Relaxed surfaces of NiCu2Sn3 (P63/mmc)

Miller indices refer to the conventional cell with roughly a = 4.1 Å, c = 15.1 Å. A slab's termination, or an adsorbate's site, needn't be the most stable one. Unless it was free, the lattice is the bulk crystal's, which may come from another functional.

A (21-30) slab with H added as an adsorbate (28 Cu, 1 H, 14 Ni and 42 Sn atoms), relaxed in r2SCAN with the first 42 atoms held:
85
Lattice="10.7129 0 0 0 15.1763 0 0 0 23.5576" pbc="T T F"
Sn 2.907 3.713 6.132
Sn 2.601 8.738 6.097
Sn 2.762 13.831 6.052
Sn 4.427 11.253 6.615
Sn 4.476 1.115 6.748
Sn 4.5 6.34 6.77
Cu 6.695 2.401 7.349
Cu 6.668 10.02 7.319
Cu 6.625 12.536 7.312
Cu 6.698 5.017 7.368
Ni 6.714 7.477 7.419
Ni 6.658 15.112 7.39
Sn 8.903 3.708 7.517
Sn 8.917 8.655 7.524
Sn 8.843 13.911 7.522
Sn 0.657 11.242 7.783
Cu 0.717 13.77 7.83
Cu 0.753 3.726 7.87
Ni 0.699 8.79 7.937
Sn 0.703 1.149 7.992
Sn 0.704 6.302 8.006
Cu 2.957 4.961 8.532
Ni 2.954 7.526 8.494
Cu 2.967 10 8.471
Cu 2.962 12.572 8.454
Ni 2.934 15.058 8.482
Cu 2.956 2.451 8.551
Sn 5.244 3.706 9.105
Sn 5.253 8.65 9.128
Sn 5.24 13.927 9.111
Sn 7.663 1.075 9.441
Sn 7.695 11.294 9.369
Sn 7.662 6.327 9.484
Cu 9.971 12.582 9.744
Ni 9.961 15.035 9.715
Cu 9.899 2.471 9.805
Cu 9.91 4.934 9.81
Ni 9.946 7.537 9.771
Cu 9.953 9.998 9.771
Sn 1.564 8.668 10.429
Sn 1.569 13.909 10.441
Sn 1.518 3.704 10.521
Sn 3.833 11.297 10.539
Sn 3.794 1.079 10.621
Sn 3.773 6.314 10.615
Cu 6.156 10.048 11.228
Cu 6.103 2.413 11.27
Cu 6.087 4.992 11.313
Ni 6.101 7.446 11.338
Cu 6.167 12.514 11.274
Ni 6.129 15.12 11.295
Sn 8.406 13.92 11.52
Sn 8.403 8.662 11.617
Sn 8.364 3.711 11.676
Sn 0.114 6.339 11.938
Sn 0.093 1.024 11.964
Sn 0.088 11.323 11.987
Cu 2.378 10.044 12.51
Cu 2.406 12.546 12.514
Cu 2.372 2.398 12.579
Cu 2.381 4.986 12.604
Ni 2.413 7.474 12.583
Ni 2.427 15.108 12.554
Sn 4.638 8.738 13.044
Ni 4.657 1.201 13.121
Sn 4.662 13.885 13.053
Cu 4.63 6.18 13.223
Cu 4.58 11.315 13.205
Sn 4.672 3.653 13.267
Sn 7.142 1.115 13.503
Sn 7.223 6.318 13.528
Sn 7.128 11.162 13.533
Cu 9.403 2.418 13.729
Cu 9.444 4.937 13.734
Ni 9.408 7.519 13.664
Cu 9.376 9.984 13.734
Ni 9.275 15.015 13.705
Cu 9.292 12.585 13.752
Sn 0.876 8.706 14.315
Sn 0.88 13.931 14.259
Sn 0.931 3.652 14.437
H 8.51 13.891 14.463
Sn 2.432 11.307 14.934
Sn 2.756 1.15 14.957
Sn 2.588 6.237 15.011

A (21-30) slab with H added as an adsorbate (28 Cu, 1 H, 14 Ni and 42 Sn atoms), relaxed in r2SCAN with the first 42 atoms held:
85
Lattice="10.7129 0 0 0 15.1763 0 0 0 23.5576" pbc="T T F"
Sn 2.907 3.713 6.132
Sn 2.601 8.738 6.097
Sn 2.762 13.831 6.052
Sn 4.427 11.253 6.615
Sn 4.476 1.115 6.748
Sn 4.5 6.34 6.77
Cu 6.695 2.401 7.349
Cu 6.668 10.02 7.319
Cu 6.625 12.536 7.312
Cu 6.698 5.017 7.368
Ni 6.714 7.477 7.419
Ni 6.658 15.112 7.39
Sn 8.903 3.708 7.517
Sn 8.917 8.655 7.524
Sn 8.843 13.911 7.522
Sn 0.657 11.242 7.783
Cu 0.717 13.77 7.83
Cu 0.753 3.726 7.87
Ni 0.699 8.79 7.937
Sn 0.703 1.149 7.992
Sn 0.704 6.302 8.006
Cu 2.957 4.961 8.532
Ni 2.954 7.526 8.494
Cu 2.967 10 8.471
Cu 2.962 12.572 8.454
Ni 2.934 15.058 8.482
Cu 2.956 2.451 8.551
Sn 5.244 3.706 9.105
Sn 5.253 8.65 9.128
Sn 5.24 13.927 9.111
Sn 7.663 1.075 9.441
Sn 7.695 11.294 9.369
Sn 7.662 6.327 9.484
Cu 9.971 12.582 9.744
Ni 9.961 15.035 9.715
Cu 9.899 2.471 9.805
Cu 9.91 4.934 9.81
Ni 9.946 7.537 9.771
Cu 9.953 9.998 9.771
Sn 1.564 8.668 10.429
Sn 1.569 13.909 10.441
Sn 1.518 3.704 10.521
Sn 3.816 11.294 10.542
Sn 3.787 1.08 10.624
Sn 3.78 6.318 10.613
Cu 6.147 12.521 11.248
Cu 6.1 2.404 11.307
Cu 6.083 5.002 11.338
Ni 6.099 7.46 11.324
Cu 6.157 10.061 11.251
Ni 6.114 15.116 11.274
Sn 8.348 3.706 11.573
Sn 8.404 8.675 11.605
Sn 8.402 13.91 11.564
Sn 0.088 1.107 11.972
Sn 0.1 6.292 11.985
Sn 0.099 11.296 11.953
Cu 2.378 10.042 12.513
Cu 2.381 12.547 12.528
Cu 2.413 2.41 12.57
Cu 2.423 4.987 12.584
Ni 2.403 7.47 12.58
Ni 2.386 15.117 12.566
Sn 4.628 8.742 13.039
Sn 4.628 13.886 13.031
Ni 4.652 1.198 13.123
Cu 4.633 6.184 13.227
Cu 4.585 11.315 13.2
Sn 4.698 3.653 13.304
Sn 7.114 0.985 13.55
Sn 7.153 11.289 13.531
Sn 7.185 6.425 13.552
Ni 9.343 15.075 13.636
Ni 9.401 7.518 13.665
Cu 9.362 9.984 13.709
Cu 9.351 12.613 13.688
Cu 9.29 2.452 13.792
Cu 9.325 4.927 13.796
Sn 0.869 8.704 14.311
Sn 0.841 13.926 14.28
Sn 0.961 3.675 14.405
H 8.51 3.697 14.482
Sn 2.43 11.305 14.938
Sn 2.741 1.143 14.955
Sn 2.591 6.248 15.002

A (21-30) slab with H added as an adsorbate (28 Cu, 1 H, 14 Ni and 42 Sn atoms), relaxed in r2SCAN with the first 42 atoms held:
85
Lattice="10.7129 0 0 0 15.1763 0 0 0 23.5576" pbc="T T F"
Sn 2.907 3.713 6.132
Sn 2.601 8.738 6.097
Sn 2.762 13.831 6.052
Sn 4.427 11.253 6.615
Sn 4.476 1.115 6.748
Sn 4.5 6.34 6.77
Cu 6.695 2.401 7.349
Cu 6.668 10.02 7.319
Cu 6.625 12.536 7.312
Cu 6.698 5.017 7.368
Ni 6.714 7.477 7.419
Ni 6.658 15.112 7.39
Sn 8.903 3.708 7.517
Sn 8.917 8.655 7.524
Sn 8.843 13.911 7.522
Sn 0.657 11.242 7.783
Cu 0.717 13.77 7.83
Cu 0.753 3.726 7.87
Ni 0.699 8.79 7.937
Sn 0.703 1.149 7.992
Sn 0.704 6.302 8.006
Cu 2.957 4.961 8.532
Ni 2.954 7.526 8.494
Cu 2.967 10 8.471
Cu 2.962 12.572 8.454
Ni 2.934 15.058 8.482
Cu 2.956 2.451 8.551
Sn 5.244 3.706 9.105
Sn 5.253 8.65 9.128
Sn 5.24 13.927 9.111
Sn 7.663 1.075 9.441
Sn 7.695 11.294 9.369
Sn 7.662 6.327 9.484
Cu 9.971 12.582 9.744
Ni 9.961 15.035 9.715
Cu 9.899 2.471 9.805
Cu 9.91 4.934 9.81
Ni 9.946 7.537 9.771
Cu 9.953 9.998 9.771
Sn 1.564 8.668 10.429
Sn 1.569 13.909 10.441
Sn 1.518 3.704 10.521
Sn 3.831 11.29 10.533
Sn 3.781 1.081 10.648
Sn 3.782 6.32 10.612
Cu 6.167 10.059 11.247
Cu 6.165 12.521 11.241
Cu 6.105 2.403 11.297
Cu 6.112 5.004 11.293
Ni 6.11 7.453 11.338
Ni 6.116 15.138 11.298
Sn 8.406 8.667 11.622
Sn 8.407 13.915 11.579
Sn 8.375 3.7 11.697
Sn 0.115 1.062 11.919
Sn 0.12 6.34 11.946
Sn 0.11 11.289 11.949
Cu 2.395 10.039 12.508
Cu 2.399 12.533 12.514
Cu 2.39 2.412 12.608
Cu 2.395 5.003 12.592
Ni 2.425 7.481 12.577
Ni 2.395 15.106 12.582
Sn 4.647 8.746 13.036
Sn 4.636 13.881 12.983
Sn 4.686 3.682 13.179
Cu 4.646 6.201 13.227
Cu 4.606 11.315 13.191
Ni 4.7 1.198 13.316
Sn 7.218 1.077 13.491
Sn 7.222 6.334 13.541
Sn 7.16 11.271 13.539
Ni 9.402 15.054 13.638
Cu 9.453 2.439 13.741
Cu 9.427 4.959 13.742
Ni 9.416 7.522 13.669
Cu 9.38 9.987 13.713
Cu 9.344 12.593 13.684
Sn 0.888 8.705 14.314
Sn 0.856 13.834 14.281
Sn 0.939 3.744 14.443
H 4.664 1.176 14.841
Sn 2.495 11.28 14.941
Sn 2.578 1.128 14.98
Sn 2.639 6.273 15.017

A (21-30) slab with S added as an adsorbate (28 Cu, 14 Ni, 1 S and 42 Sn atoms), relaxed in r2SCAN with the first 42 atoms held:
85
Lattice="10.7129 0 0 0 15.1763 0 0 0 23.5576" pbc="T T F"
Sn 2.907 3.713 6.132
Sn 2.601 8.738 6.097
Sn 2.762 13.831 6.052
Sn 4.427 11.253 6.615
Sn 4.476 1.115 6.748
Sn 4.5 6.34 6.77
Cu 6.695 2.401 7.349
Cu 6.668 10.02 7.319
Cu 6.625 12.536 7.312
Cu 6.698 5.017 7.368
Ni 6.714 7.477 7.419
Ni 6.658 15.112 7.39
Sn 8.903 3.708 7.517
Sn 8.917 8.655 7.524
Sn 8.843 13.911 7.522
Sn 0.657 11.242 7.783
Cu 0.717 13.77 7.83
Cu 0.753 3.726 7.87
Ni 0.699 8.79 7.937
Sn 0.703 1.149 7.992
Sn 0.704 6.302 8.006
Cu 2.957 4.961 8.532
Ni 2.954 7.526 8.494
Cu 2.967 10 8.471
Cu 2.962 12.572 8.454
Ni 2.934 15.058 8.482
Cu 2.956 2.451 8.551
Sn 5.244 3.706 9.105
Sn 5.253 8.65 9.128
Sn 5.24 13.927 9.111
Sn 7.663 1.075 9.441
Sn 7.695 11.294 9.369
Sn 7.662 6.327 9.484
Cu 9.971 12.582 9.744
Ni 9.961 15.035 9.715
Cu 9.899 2.471 9.805
Cu 9.91 4.934 9.81
Ni 9.946 7.537 9.771
Cu 9.953 9.998 9.771
Sn 1.564 8.668 10.429
Sn 1.569 13.909 10.441
Sn 1.518 3.704 10.521
Sn 3.818 11.291 10.533
Sn 3.781 1.079 10.625
Sn 3.78 6.316 10.613
Cu 6.149 10.052 11.218
Cu 6.1 2.415 11.251
Cu 6.1 5 11.3
Ni 6.113 7.447 11.337
Cu 6.173 12.524 11.266
Ni 6.141 15.116 11.286
Sn 8.409 8.664 11.615
Sn 8.44 13.923 11.592
Sn 8.369 3.718 11.676
Sn 0.094 1.043 11.927
Sn 0.126 6.341 11.928
Sn 0.082 11.306 11.944
Cu 2.377 10.038 12.504
Cu 2.362 12.525 12.54
Cu 2.369 2.41 12.591
Cu 2.386 4.986 12.61
Ni 2.421 7.476 12.58
Ni 2.38 15.131 12.575
Sn 4.645 8.74 13.028
Sn 4.642 13.897 12.995
Ni 4.659 1.211 13.096
Cu 4.6 11.322 13.147
Sn 4.69 3.668 13.232
Cu 4.643 6.189 13.222
Sn 7.163 1.158 13.461
Sn 7.238 6.316 13.529
Sn 7.144 11.141 13.507
Cu 9.43 2.462 13.727
Cu 9.465 4.955 13.735
Ni 9.428 7.51 13.663
Cu 9.403 9.961 13.722
Cu 9.314 12.525 13.741
Ni 9.335 15.123 13.72
Sn 0.899 8.697 14.331
Sn 0.951 3.677 14.474
Sn 1.334 13.916 14.576
Sn 2.893 1.286 15.014
Sn 2.617 6.247 15.016
Sn 2.632 11.17 14.979
S 9.736 13.89 15.434

A (21-30) slab with S added as an adsorbate (28 Cu, 14 Ni, 1 S and 42 Sn atoms), relaxed in r2SCAN with the first 42 atoms held:
85
Lattice="10.7129 0 0 0 15.1763 0 0 0 23.5576" pbc="T T F"
Sn 2.907 3.713 6.132
Sn 2.601 8.738 6.097
Sn 2.762 13.831 6.052
Sn 4.427 11.253 6.615
Sn 4.476 1.115 6.748
Sn 4.5 6.34 6.77
Cu 6.695 2.401 7.349
Cu 6.668 10.02 7.319
Cu 6.625 12.536 7.312
Cu 6.698 5.017 7.368
Ni 6.714 7.477 7.419
Ni 6.658 15.112 7.39
Sn 8.903 3.708 7.517
Sn 8.917 8.655 7.524
Sn 8.843 13.911 7.522
Sn 0.657 11.242 7.783
Cu 0.717 13.77 7.83
Cu 0.753 3.726 7.87
Ni 0.699 8.79 7.937
Sn 0.703 1.149 7.992
Sn 0.704 6.302 8.006
Cu 2.957 4.961 8.532
Ni 2.954 7.526 8.494
Cu 2.967 10 8.471
Cu 2.962 12.572 8.454
Ni 2.934 15.058 8.482
Cu 2.956 2.451 8.551
Sn 5.244 3.706 9.105
Sn 5.253 8.65 9.128
Sn 5.24 13.927 9.111
Sn 7.663 1.075 9.441
Sn 7.695 11.294 9.369
Sn 7.662 6.327 9.484
Cu 9.971 12.582 9.744
Ni 9.961 15.035 9.715
Cu 9.899 2.471 9.805
Cu 9.91 4.934 9.81
Ni 9.946 7.537 9.771
Cu 9.953 9.998 9.771
Sn 1.564 8.668 10.429
Sn 1.569 13.909 10.441
Sn 1.518 3.704 10.521
Sn 3.816 11.293 10.542
Sn 3.77 1.081 10.622
Sn 3.768 6.319 10.607
Cu 6.166 10.064 11.24
Cu 6.157 12.514 11.237
Cu 6.131 2.405 11.275
Cu 6.115 4.992 11.308
Ni 6.095 7.456 11.31
Ni 6.111 15.112 11.257
Sn 8.404 8.678 11.6
Sn 8.404 13.9 11.562
Sn 8.404 3.704 11.7
Sn 0.076 1.078 11.94
Sn 0.09 6.321 11.95
Sn 0.111 11.295 11.949
Cu 2.385 10.036 12.52
Cu 2.384 12.55 12.532
Cu 2.358 2.394 12.617
Cu 2.367 5.006 12.631
Ni 2.407 7.47 12.573
Ni 2.387 15.118 12.571
Sn 4.644 8.743 13.019
Sn 4.641 13.874 13.001
Ni 4.657 1.19 13.081
Sn 4.717 3.645 13.205
Cu 4.644 6.177 13.175
Cu 4.589 11.311 13.204
Sn 7.113 0.961 13.514
Sn 7.186 6.431 13.521
Sn 7.154 11.287 13.54
Ni 9.35 15.036 13.633
Ni 9.407 7.551 13.658
Cu 9.372 9.999 13.709
Cu 9.361 12.591 13.69
Cu 9.3 2.346 13.829
Cu 9.356 5.035 13.827
Sn 0.878 8.698 14.326
Sn 0.85 13.923 14.299
Sn 1.599 3.689 14.826
Sn 2.429 11.303 14.936
Sn 2.913 1.004 15.006
Sn 2.796 6.418 15.059
S 9.937 3.678 15.462

A (21-30) slab with S added as an adsorbate (28 Cu, 14 Ni, 1 S and 42 Sn atoms), relaxed in r2SCAN with the first 42 atoms held:
85
Lattice="10.7129 0 0 0 15.1763 0 0 0 23.5576" pbc="T T F"
Sn 2.907 3.713 6.132
Sn 2.601 8.738 6.097
Sn 2.762 13.831 6.052
Sn 4.427 11.253 6.615
Sn 4.476 1.115 6.748
Sn 4.5 6.34 6.77
Cu 6.695 2.401 7.349
Cu 6.668 10.02 7.319
Cu 6.625 12.536 7.312
Cu 6.698 5.017 7.368
Ni 6.714 7.477 7.419
Ni 6.658 15.112 7.39
Sn 8.903 3.708 7.517
Sn 8.917 8.655 7.524
Sn 8.843 13.911 7.522
Sn 0.657 11.242 7.783
Cu 0.717 13.77 7.83
Cu 0.753 3.726 7.87
Ni 0.699 8.79 7.937
Sn 0.703 1.149 7.992
Sn 0.704 6.302 8.006
Cu 2.957 4.961 8.532
Ni 2.954 7.526 8.494
Cu 2.967 10 8.471
Cu 2.962 12.572 8.454
Ni 2.934 15.058 8.482
Cu 2.956 2.451 8.551
Sn 5.244 3.706 9.105
Sn 5.253 8.65 9.128
Sn 5.24 13.927 9.111
Sn 7.663 1.075 9.441
Sn 7.695 11.294 9.369
Sn 7.662 6.327 9.484
Cu 9.971 12.582 9.744
Ni 9.961 15.035 9.715
Cu 9.899 2.471 9.805
Cu 9.91 4.934 9.81
Ni 9.946 7.537 9.771
Cu 9.953 9.998 9.771
Sn 1.564 8.668 10.429
Sn 1.569 13.909 10.441
Sn 1.518 3.704 10.521
Sn 3.788 1.082 10.616
Sn 3.783 6.3 10.597
Sn 3.793 11.305 10.674
Cu 6.17 10.055 11.196
Cu 6.148 12.53 11.244
Cu 6.111 2.388 11.259
Cu 6.094 4.996 11.283
Ni 6.111 15.085 11.316
Ni 6.131 7.47 11.385
Sn 8.434 8.691 11.637
Sn 8.434 13.903 11.574
Sn 8.364 3.698 11.694
Sn 0.118 11.312 11.835
Sn 0.08 1.078 11.903
Sn 0.108 6.335 11.939
Ni 2.41 15.14 12.539
Cu 2.359 2.414 12.599
Cu 2.378 4.987 12.609
Ni 2.451 7.466 12.586
Cu 2.295 10.017 12.609
Cu 2.299 12.604 12.638
Sn 4.616 8.823 12.981
Ni 4.619 1.17 13.085
Sn 4.619 13.785 13.078
Sn 4.692 3.642 13.202
Cu 4.62 6.191 13.163
Sn 7.181 11.246 13.413
Sn 7.081 1.089 13.542
Sn 7.168 6.258 13.545
Ni 9.313 7.483 13.65
Ni 9.257 15.109 13.608
Cu 9.387 2.426 13.761
Cu 9.429 4.943 13.758
Cu 9.525 10.011 13.767
Cu 9.476 12.574 13.777
Cu 3.771 11.438 14.151
Sn 0.766 14.29 14.324
Sn 0.818 8.344 14.368
Sn 0.93 3.683 14.461
Sn 1.079 11.31 14.812
Sn 2.848 1.223 14.998
S 5.396 10.146 14.971
Sn 2.749 6.135 15.064

A (21-30) slab (28 Cu, 14 Ni and 42 Sn atoms), relaxed in r2SCAN with the first 42 atoms held:
84
Lattice="10.7129 0 0 0 15.1763 0 0 0 23.5576" pbc="T T F"
Sn 2.907 3.713 6.132
Sn 2.601 8.738 6.097
Sn 2.762 13.831 6.052
Sn 4.427 11.253 6.615
Sn 4.476 1.115 6.748
Sn 4.5 6.34 6.77
Cu 6.695 2.401 7.349
Cu 6.668 10.02 7.319
Cu 6.625 12.536 7.312
Cu 6.698 5.017 7.368
Ni 6.714 7.477 7.419
Ni 6.658 15.112 7.39
Sn 8.903 3.708 7.517
Sn 8.917 8.655 7.524
Sn 8.843 13.911 7.522
Sn 0.657 11.242 7.783
Cu 0.717 13.77 7.83
Cu 0.753 3.726 7.87
Ni 0.699 8.79 7.937
Sn 0.703 1.149 7.992
Sn 0.704 6.302 8.006
Cu 2.957 4.961 8.532
Ni 2.954 7.526 8.494
Cu 2.967 10 8.471
Cu 2.962 12.572 8.454
Ni 2.934 15.058 8.482
Cu 2.956 2.451 8.551
Sn 5.244 3.706 9.105
Sn 5.253 8.65 9.128
Sn 5.24 13.927 9.111
Sn 7.663 1.075 9.441
Sn 7.695 11.294 9.369
Sn 7.662 6.327 9.484
Cu 9.971 12.582 9.744
Ni 9.961 15.035 9.715
Cu 9.899 2.471 9.805
Cu 9.91 4.934 9.81
Ni 9.946 7.537 9.771
Cu 9.953 9.998 9.771
Sn 1.564 8.668 10.429
Sn 1.569 13.909 10.441
Sn 1.518 3.704 10.521
Sn 3.825 11.294 10.54
Sn 3.784 1.081 10.627
Sn 3.777 6.317 10.616
Cu 6.153 12.523 11.25
Cu 6.108 2.411 11.287
Cu 6.091 4.993 11.315
Ni 6.106 7.448 11.339
Cu 6.162 10.058 11.251
Ni 6.12 15.125 11.284
Sn 8.403 8.664 11.619
Sn 8.4 13.915 11.577
Sn 8.367 3.705 11.691
Sn 0.106 1.06 11.926
Sn 0.119 6.339 11.941
Sn 0.116 11.295 11.95
Cu 2.396 10.04 12.511
Cu 2.399 12.549 12.527
Cu 2.384 2.408 12.587
Cu 2.391 4.985 12.605
Ni 2.423 7.474 12.579
Ni 2.404 15.11 12.566
Sn 4.652 13.89 13.045
Ni 4.653 1.202 13.122
Sn 4.649 8.738 13.052
Cu 4.637 6.182 13.227
Cu 4.602 11.315 13.197
Sn 4.689 3.653 13.277
Sn 7.153 1.067 13.526
Sn 7.227 6.323 13.534
Sn 7.169 11.285 13.532
Ni 9.36 15.067 13.636
Cu 9.406 2.43 13.737
Cu 9.449 4.949 13.742
Ni 9.415 7.521 13.665
Cu 9.381 9.988 13.706
Cu 9.367 12.605 13.684
Sn 0.883 8.706 14.309
Sn 0.856 13.918 14.281
Sn 0.933 3.666 14.443
Sn 2.454 11.302 14.932
Sn 2.75 1.143 14.961
Sn 2.596 6.245 15.01
